Relaxed structures: P-4m2 AlInAs2(100) [zincblende (110)] on I4/mcm BaTe2(101)

5 cells of AlInAs2(100) on 3 of BaTe2(101), with [01-1] along [010]; the film is strained by +4.2% and −2.4% in the plane and −1.0% along its normal. The learned potential PET-MAD placed the film on the substrate, for up to three pairs of terminations. DFT then relaxed up to 6 Å on each side of the interface, with the rest of the substrate held and the rest of the film rigid, and the same atoms of each slab alone.

The interface (30 Al, 60 As, 24 Ba, 30 In and 48 Te atoms), relaxed in r2SCAN+rVV10:
192
Lattice="3.8305 6.1039 0 -16.5052 6.1039 0 0 0 60.48" pbc="T T F"
Te -9.403 5.856 7.518
Te -2.625 5.856 7.518
Te -12.352 11.96 7.518
Ba -2.439 2.072 8.247
Ba -12.166 8.176 8.247
Ba -5.387 8.176 8.247
Te -11.795 4.545 8.666
Te -5.017 4.546 8.666
Te 1.762 4.546 8.666
Te -7.003 3.308 10.512
Te -0.224 3.308 10.512
Te -9.951 9.412 10.512
Ba -9.409 5.922 10.984
Ba -2.631 5.922 10.984
Ba -12.357 12.026 10.984
Te -12.812 6.913 11.627
Te -6.034 6.913 11.627
Te 0.745 6.914 11.627
Te -3.099 3.11 13.218
Te -12.825 9.214 13.218
Te -6.047 9.214 13.218
Ba -6.488 4.071 13.852
Ba 0.291 4.071 13.852
Ba -9.436 10.175 13.852
Te -15.606 6.705 14.486
Te -8.828 6.705 14.486
Te -2.049 6.705 14.486
Te -10.927 5.691 16.023
Te -4.148 5.691 16.023
Te 2.631 5.691 16.023
Ba -3.54 2.221 16.657
Ba -13.266 8.325 16.657
Ba -6.488 8.325 16.657
Te -6.929 3.183 17.291
Te -0.15 3.183 17.291
Te -9.877 9.287 17.291
Te -13.707 5.514 18.828
Te -6.929 5.514 18.828
Te -0.15 5.514 18.828
Ba -0.592 0.371 19.462
Ba -10.318 6.475 19.462
Ba -3.54 6.475 19.462
Te -2.931 3.005 20.097
Te -12.658 9.109 20.097
Te -5.88 9.109 20.097
Te -5.03 1.991 21.634
Te -14.757 8.095 21.634
Te -7.979 8.095 21.634
Ba -7.37 4.625 22.268
Ba -0.592 4.625 22.268
Ba -10.318 10.729 22.268
Te -10.759 5.587 22.902
Te -3.981 5.587 22.902
Te 2.798 5.587 22.902
Te -3.947 7.993 24.315
Te -10.721 7.928 24.443
Te -1.008 1.78 24.485
Ba -4.409 2.661 25.042
Ba -14.139 8.888 25.107
Ba -7.355 8.887 25.054
Te -13.385 5.416 25.734
Te -6.683 5.395 25.657
Te -0.146 5.259 25.863
Te -11.571 10.438 27.349
Te -2.271 4.076 27.389
Te -8.672 4.505 27.409
Ba -4.302 7.047 27.644
Ba -1.534 0.7 27.929
Ba -11.028 7.126 27.88
Te -5.065 2.255 28.421
Te -7.498 8.202 28.464
Te -14.468 8.327 28.461
As -8.292 4.721 30.093
As 0.052 5.426 30.135
As -12.318 5.377 30.185
Al -2.09 4.336 30.308
As -4.239 5.467 30.337
Al -5.922 3.737 30.375
Al -6.761 9.761 30.405
Al -10.59 10.374 30.382
As -12.699 11.489 30.397
Al 1.902 3.833 30.492
In -8.447 6.818 32.035
As -10.457 8.579 32.133
As -2.089 2.626 32.202
In -0.176 6.935 32.239
In -12.49 6.924 32.273
In -0.092 0.935 32.396
As -6.096 2.445 32.441
In -4.313 6.96 32.414
As -6.45 8.475 32.445
As -14.516 8.557 32.502
Al -2.138 3.909 34.339
As -8.318 5.295 34.255
As -0.129 5.335 34.35
Al -10.506 9.956 34.295
Al -10.336 3.88 34.384
Al -6.229 3.908 34.387
Al 1.907 3.929 34.427
As -12.355 5.306 34.35
As -4.208 5.284 34.414
As -12.565 11.388 34.37
In -0.027 0.835 36.409
As -6.152 2.497 36.408
As -2.085 2.497 36.408
In -12.465 6.939 36.409
In -8.398 6.939 36.409
In -4.33 6.939 36.409
In -0.263 6.939 36.409
As -14.523 8.601 36.408
As -10.456 8.601 36.408
As -6.389 8.601 36.408
Al -10.293 3.889 38.458
Al -6.226 3.889 38.458
Al -2.159 3.889 38.458
Al 1.908 3.889 38.458
As -12.351 5.294 38.459
As -8.284 5.294 38.459
As -4.217 5.294 38.459
As -0.15 5.294 38.459
Al -10.53 9.993 38.458
As -12.588 11.398 38.459
In -0.027 0.835 40.508
As -6.152 2.497 40.507
As -2.085 2.497 40.507
In -12.465 6.939 40.508
In -8.398 6.939 40.508
In -4.33 6.939 40.508
In -0.263 6.939 40.508
As -14.523 8.601 40.507
As -10.456 8.601 40.507
As -6.389 8.601 40.507
Al -10.293 3.889 42.557
Al -6.226 3.889 42.557
Al -2.159 3.889 42.557
Al 1.908 3.889 42.557
As -12.351 5.294 42.558
As -8.284 5.294 42.558
As -4.217 5.294 42.558
As -0.15 5.294 42.558
Al -10.53 9.993 42.557
As -12.588 11.398 42.558
In -0.027 0.835 44.607
As -6.152 2.497 44.606
As -2.085 2.497 44.606
In -12.465 6.939 44.607
In -8.398 6.939 44.607
In -4.33 6.939 44.607
In -0.263 6.939 44.607
As -14.523 8.601 44.606
As -10.456 8.601 44.606
As -6.389 8.601 44.606
Al -10.293 3.889 46.656
Al -6.226 3.889 46.656
Al -2.159 3.889 46.656
Al 1.908 3.889 46.656
As -12.351 5.294 46.657
As -8.284 5.294 46.657
As -4.217 5.294 46.657
As -0.15 5.294 46.657
Al -10.53 9.993 46.656
As -12.588 11.398 46.657
In -0.04 0.848 48.68
As -6.163 2.528 48.718
As -2.096 2.528 48.718
In -12.478 6.952 48.68
In -8.411 6.952 48.68
In -4.344 6.952 48.68
In -0.276 6.952 48.68
As -14.534 8.632 48.718
As -10.467 8.632 48.718
As -6.4 8.632 48.718
Al -10.287 3.89 50.819
Al -6.219 3.89 50.819
Al -2.152 3.89 50.819
Al 1.915 3.89 50.819
As -12.347 5.296 50.76
As -8.28 5.296 50.76
As -4.213 5.296 50.76
As -0.146 5.296 50.76
Al -10.523 9.994 50.819
As -12.584 11.4 50.76
In -0.05 1.28 52.294
In -12.488 7.384 52.294
In -8.421 7.384 52.294
In -4.354 7.384 52.294
In -0.287 7.384 52.294
As -6.156 2.696 52.966
As -2.089 2.696 52.966
As -14.527 8.8 52.966
As -10.46 8.8 52.966
As -6.393 8.8 52.966

The strained slab of P-4m2 AlInAs2(100) [zincblende (110)] alone (30 Al, 60 As and 30 In atoms), relaxed in r2SCAN+rVV10:
120
Lattice="3.8305 6.1039 0 -16.5052 6.1039 0 0 0 36" pbc="T T F"
As -12.355 5.412 6.5
As -8.29 5.412 6.499
As -4.224 5.41 6.5
As -0.156 5.409 6.501
As -12.592 11.514 6.501
Al -10.311 4.298 7.267
Al -6.246 4.298 7.267
Al -2.179 4.298 7.267
Al 1.891 4.299 7.267
Al -10.546 10.403 7.267
In -0.037 0.802 8.695
In -12.475 6.906 8.694
In -8.408 6.906 8.694
In -4.342 6.906 8.694
In -0.275 6.905 8.695
As -6.163 2.463 8.872
As -2.095 2.463 8.873
As -14.533 8.568 8.872
As -10.465 8.568 8.872
As -6.399 8.568 8.873
As -12.372 5.323 10.838
As -8.305 5.323 10.839
As -4.238 5.323 10.839
As -0.171 5.322 10.839
As -12.608 11.427 10.839
Al -10.316 3.897 10.902
Al -6.249 3.897 10.901
Al -2.183 3.897 10.902
Al 1.885 3.897 10.902
Al -10.552 10.001 10.902
In -0.049 0.832 12.924
As -6.174 2.494 12.923
As -2.107 2.494 12.923
In -12.487 6.936 12.924
In -8.419 6.936 12.924
In -4.352 6.936 12.924
In -0.285 6.936 12.924
As -14.545 8.598 12.923
As -10.478 8.598 12.923
As -6.411 8.598 12.923
Al -10.315 3.886 14.972
Al -6.248 3.886 14.972
Al -2.181 3.886 14.972
Al 1.886 3.886 14.972
As -12.373 5.291 14.973
As -8.306 5.291 14.973
As -4.239 5.291 14.973
As -0.172 5.291 14.973
Al -10.552 9.99 14.972
As -12.61 11.395 14.973
In -0.049 0.832 17.023
As -6.174 2.494 17.022
As -2.107 2.494 17.022
In -12.487 6.936 17.023
In -8.419 6.936 17.023
In -4.352 6.936 17.023
In -0.285 6.936 17.023
As -14.545 8.598 17.022
As -10.478 8.598 17.022
As -6.411 8.598 17.022
Al -10.315 3.886 19.072
Al -6.248 3.886 19.072
Al -2.181 3.886 19.072
Al 1.886 3.886 19.072
As -12.373 5.291 19.072
As -8.306 5.291 19.072
As -4.239 5.291 19.072
As -0.172 5.291 19.072
Al -10.552 9.99 19.072
As -12.61 11.395 19.072
In -0.049 0.832 21.122
As -6.174 2.494 21.121
As -2.107 2.494 21.121
In -12.487 6.936 21.122
In -8.419 6.936 21.122
In -4.352 6.936 21.122
In -0.285 6.936 21.122
As -14.545 8.598 21.121
As -10.478 8.598 21.121
As -6.411 8.598 21.121
Al -10.315 3.886 23.171
Al -6.248 3.886 23.171
Al -2.181 3.886 23.171
Al 1.886 3.886 23.171
As -12.373 5.291 23.171
As -8.306 5.291 23.171
As -4.239 5.291 23.171
As -0.172 5.291 23.171
Al -10.552 9.99 23.171
As -12.61 11.395 23.171
In -0.062 0.845 25.194
As -6.185 2.525 25.233
As -2.118 2.525 25.233
In -12.5 6.949 25.194
In -8.432 6.949 25.194
In -4.365 6.949 25.194
In -0.298 6.949 25.194
As -14.556 8.629 25.233
As -10.489 8.629 25.233
As -6.422 8.629 25.233
Al -10.308 3.887 27.333
Al -6.241 3.887 27.333
Al -2.174 3.887 27.333
Al 1.893 3.887 27.333
As -12.369 5.293 27.275
As -8.302 5.293 27.275
As -4.235 5.293 27.275
As -0.167 5.293 27.275
Al -10.545 9.991 27.333
As -12.606 11.397 27.275
In -0.072 1.277 28.809
In -12.51 7.381 28.809
In -8.443 7.381 28.809
In -4.376 7.381 28.809
In -0.309 7.381 28.809
As -6.178 2.693 29.48
As -2.111 2.693 29.48
As -14.549 8.797 29.48
As -10.482 8.797 29.48
As -6.414 8.797 29.48

The interface (30 Al, 60 As, 24 Ba, 30 In and 48 Te atoms), relaxed in r2SCAN+rVV10:
192
Lattice="3.8305 6.1039 0 -16.5052 6.1039 0 0 0 60.48" pbc="T T F"
Te -9.403 5.856 7.303
Te -2.625 5.856 7.303
Te -12.352 11.96 7.303
Ba -2.439 2.072 8.031
Ba -12.166 8.176 8.031
Ba -5.387 8.176 8.031
Te -11.795 4.545 8.45
Te -5.017 4.546 8.45
Te 1.762 4.546 8.45
Te -7.003 3.308 10.297
Te -0.224 3.308 10.297
Te -9.951 9.412 10.297
Ba -9.409 5.922 10.769
Ba -2.631 5.922 10.769
Ba -12.357 12.026 10.769
Te -12.812 6.913 11.412
Te -6.034 6.913 11.412
Te 0.745 6.914 11.412
Te -3.099 3.11 13.002
Te -12.825 9.214 13.002
Te -6.047 9.214 13.002
Ba -6.488 4.071 13.636
Ba 0.291 4.071 13.636
Ba -9.436 10.175 13.636
Te -15.606 6.705 14.27
Te -8.828 6.705 14.27
Te -2.049 6.705 14.27
Te -10.927 5.691 15.808
Te -4.148 5.691 15.808
Te 2.631 5.691 15.808
Ba -3.54 2.221 16.442
Ba -13.266 8.325 16.442
Ba -6.488 8.325 16.442
Te -6.929 3.183 17.076
Te -0.15 3.183 17.076
Te -9.877 9.287 17.076
Te -13.707 5.514 18.613
Te -6.929 5.514 18.613
Te -0.15 5.514 18.613
Ba -0.592 0.371 19.247
Ba -10.318 6.475 19.247
Ba -3.54 6.475 19.247
Te -2.931 3.005 19.881
Te -12.658 9.109 19.881
Te -5.88 9.109 19.881
Te -5.03 1.991 21.418
Te -14.757 8.095 21.418
Te -7.979 8.095 21.418
Ba -7.37 4.625 22.052
Ba -0.592 4.625 22.052
Ba -10.318 10.729 22.052
Te -10.759 5.587 22.686
Te -3.981 5.587 22.686
Te 2.798 5.587 22.686
Te -10.779 7.95 24.142
Te -1.041 1.836 24.171
Te -3.965 7.897 24.259
Ba -14.183 8.824 24.808
Ba -4.417 2.807 24.887
Ba -7.374 8.833 24.873
Te -13.704 5.321 25.49
Te 0.124 5.407 25.499
Te -6.828 5.37 25.688
Te -11.948 10.328 27.018
Te -1.896 4.276 27.114
Te -8.899 4.139 27.243
Ba -1.355 0.947 27.544
Ba -11.102 6.907 27.466
Ba -4.289 6.863 27.737
Te -4.645 2.392 28.296
Te -8.018 8.63 28.253
Te -14.411 7.822 28.788
As -6.408 6.005 30.249
In -8.531 4.55 30.338
As 1.511 5.866 30.337
As -2.69 5.912 30.427
In -13.101 10.207 30.435
In -8.636 10.294 30.416
In -4.604 4.084 30.525
In -0.611 4.427 30.527
As -14.678 5.766 30.479
As -10.651 6.025 30.471
As -0.339 2.501 32.32
As -4.611 8.734 32.258
Al -2.336 1.047 32.441
Al -6.58 7.239 32.361
As -4.397 2.432 32.52
Al -14.734 7.249 32.471
Al -10.649 7.216 32.54
Al -2.633 7.214 32.475
As -12.697 8.639 32.491
As -8.659 8.639 32.454
In -8.53 4.168 34.419
In -0.456 4.151 34.434
In -4.52 4.177 34.484
As -14.668 5.85 34.5
As -2.506 5.825 34.517
As 1.567 5.821 34.509
As -6.538 5.879 34.456
In -12.869 10.315 34.507
In -8.772 10.287 34.48
As -10.59 5.825 34.553
Al -2.321 1.145 36.533
As -4.379 2.55 36.534
As -0.312 2.55 36.534
Al -14.759 7.249 36.533
Al -10.692 7.249 36.533
Al -6.625 7.249 36.533
Al -2.558 7.249 36.533
As -12.75 8.654 36.534
As -8.683 8.654 36.534
As -4.616 8.654 36.534
In -8.56 4.195 38.583
In -4.493 4.195 38.583
In -0.426 4.195 38.583
As -14.685 5.857 38.583
As -10.618 5.857 38.583
As -6.551 5.857 38.583
As -2.484 5.857 38.583
As 1.583 5.857 38.583
In -12.864 10.299 38.583
In -8.796 10.299 38.583
Al -2.321 1.145 40.632
As -4.379 2.55 40.633
As -0.312 2.55 40.633
Al -14.759 7.249 40.632
Al -10.692 7.249 40.632
Al -6.625 7.249 40.632
Al -2.558 7.249 40.632
As -12.75 8.654 40.633
As -8.683 8.654 40.633
As -4.616 8.654 40.633
In -8.56 4.195 42.682
In -4.493 4.195 42.682
In -0.426 4.195 42.682
As -14.685 5.857 42.682
As -10.618 5.857 42.682
As -6.551 5.857 42.682
As -2.484 5.857 42.682
As 1.583 5.857 42.682
In -12.864 10.299 42.682
In -8.796 10.299 42.682
Al -2.321 1.145 44.731
As -4.379 2.55 44.732
As -0.312 2.55 44.732
Al -14.759 7.249 44.731
Al -10.692 7.249 44.731
Al -6.625 7.249 44.731
Al -2.558 7.249 44.731
As -12.75 8.654 44.732
As -8.683 8.654 44.732
As -4.616 8.654 44.732
In -8.56 4.195 46.781
In -4.493 4.195 46.781
In -0.426 4.195 46.781
As -14.685 5.857 46.781
As -10.618 5.857 46.781
As -6.551 5.857 46.781
As -2.484 5.857 46.781
As 1.583 5.857 46.781
In -12.864 10.299 46.781
In -8.796 10.299 46.781
Al -2.322 1.159 48.804
Al -14.76 7.263 48.804
Al -10.693 7.263 48.804
Al -6.626 7.263 48.804
Al -2.559 7.263 48.804
As -4.381 2.574 48.857
As -0.314 2.574 48.857
As -12.752 8.678 48.857
As -8.684 8.678 48.857
As -4.617 8.678 48.857
As -14.68 5.832 50.828
As -10.613 5.832 50.828
As -6.546 5.832 50.828
As -2.479 5.832 50.828
As 1.588 5.832 50.828
In -8.554 4.164 51.001
In -4.487 4.164 51.001
In -0.42 4.164 51.001
In -12.858 10.268 51.001
In -8.791 10.268 51.001
Al -2.312 1.542 52.447
Al -14.751 7.646 52.447
Al -10.683 7.646 52.447
Al -6.616 7.646 52.447
Al -2.549 7.646 52.447
As -4.357 2.66 53.189
As -0.29 2.66 53.189
As -12.727 8.764 53.189
As -8.66 8.764 53.189
As -4.593 8.764 53.189

The strained slab of P-4m2 AlInAs2(100) [zincblende (110)] alone (30 Al, 60 As and 30 In atoms), relaxed in r2SCAN+rVV10:
120
Lattice="3.8305 6.1039 0 -16.5052 6.1039 0 0 0 36" pbc="T T F"
As -14.7 6.027 6.519
As -10.633 6.027 6.519
As -6.567 6.027 6.519
As -2.5 6.027 6.519
As 1.568 6.026 6.519
In -8.594 4.605 7.176
In -4.527 4.605 7.176
In -0.46 4.605 7.176
In -12.897 10.709 7.176
In -8.83 10.709 7.176
Al -2.328 1.111 8.671
As -4.387 2.527 8.721
As -0.319 2.527 8.721
Al -14.766 7.215 8.67
Al -10.699 7.215 8.67
Al -6.632 7.215 8.67
Al -2.565 7.215 8.67
As -12.757 8.631 8.72
As -8.69 8.631 8.72
As -4.623 8.631 8.72
In -8.576 4.181 10.797
In -4.508 4.181 10.797
In -0.441 4.181 10.797
As -14.697 5.859 10.772
As -10.63 5.86 10.772
As -6.563 5.859 10.772
As -2.496 5.859 10.772
As 1.572 5.859 10.772
In -12.879 10.285 10.797
In -8.812 10.285 10.797
Al -2.336 1.125 12.831
As -4.394 2.53 12.832
As -0.327 2.53 12.832
Al -14.774 7.229 12.831
Al -10.707 7.229 12.831
Al -6.639 7.229 12.831
Al -2.572 7.229 12.831
As -12.765 8.633 12.832
As -8.698 8.633 12.832
As -4.631 8.633 12.832
In -8.574 4.174 14.881
In -4.507 4.174 14.881
In -0.44 4.174 14.881
As -14.7 5.836 14.88
As -10.633 5.836 14.88
As -6.566 5.836 14.88
As -2.499 5.836 14.88
As 1.568 5.836 14.88
In -12.878 10.278 14.881
In -8.811 10.278 14.881
Al -2.336 1.125 16.93
As -4.394 2.53 16.931
As -0.327 2.53 16.931
Al -14.774 7.229 16.93
Al -10.707 7.229 16.93
Al -6.639 7.229 16.93
Al -2.572 7.229 16.93
As -12.765 8.633 16.931
As -8.698 8.633 16.931
As -4.631 8.633 16.931
In -8.574 4.174 18.98
In -4.507 4.174 18.98
In -0.44 4.174 18.98
As -14.7 5.836 18.98
As -10.633 5.836 18.98
As -6.566 5.836 18.98
As -2.499 5.836 18.98
As 1.568 5.836 18.98
In -12.878 10.278 18.98
In -8.811 10.278 18.98
Al -2.336 1.125 21.029
As -4.394 2.53 21.03
As -0.327 2.53 21.03
Al -14.774 7.229 21.029
Al -10.707 7.229 21.029
Al -6.639 7.229 21.029
Al -2.572 7.229 21.029
As -12.765 8.633 21.03
As -8.698 8.633 21.03
As -4.631 8.633 21.03
In -8.574 4.174 23.079
In -4.507 4.174 23.079
In -0.44 4.174 23.079
As -14.7 5.836 23.078
As -10.633 5.836 23.078
As -6.566 5.836 23.078
As -2.499 5.836 23.078
As 1.568 5.836 23.078
In -12.878 10.278 23.079
In -8.811 10.278 23.079
Al -2.337 1.139 25.102
Al -14.775 7.242 25.102
Al -10.708 7.242 25.102
Al -6.641 7.242 25.102
Al -2.574 7.243 25.102
As -4.395 2.554 25.154
As -0.328 2.554 25.154
As -12.766 8.658 25.154
As -8.699 8.658 25.154
As -4.632 8.658 25.154
As -14.695 5.811 27.126
As -10.628 5.811 27.126
As -6.561 5.811 27.126
As -2.493 5.811 27.126
As 1.574 5.811 27.126
In -8.569 4.144 27.298
In -4.502 4.144 27.298
In -0.435 4.144 27.298
In -12.873 10.248 27.298
In -8.806 10.248 27.298
Al -2.327 1.522 28.744
Al -14.765 7.626 28.744
Al -10.698 7.626 28.744
Al -6.631 7.626 28.744
Al -2.564 7.626 28.744
As -4.371 2.64 29.487
As -0.304 2.64 29.487
As -12.742 8.743 29.487
As -8.675 8.743 29.487
As -4.608 8.743 29.487
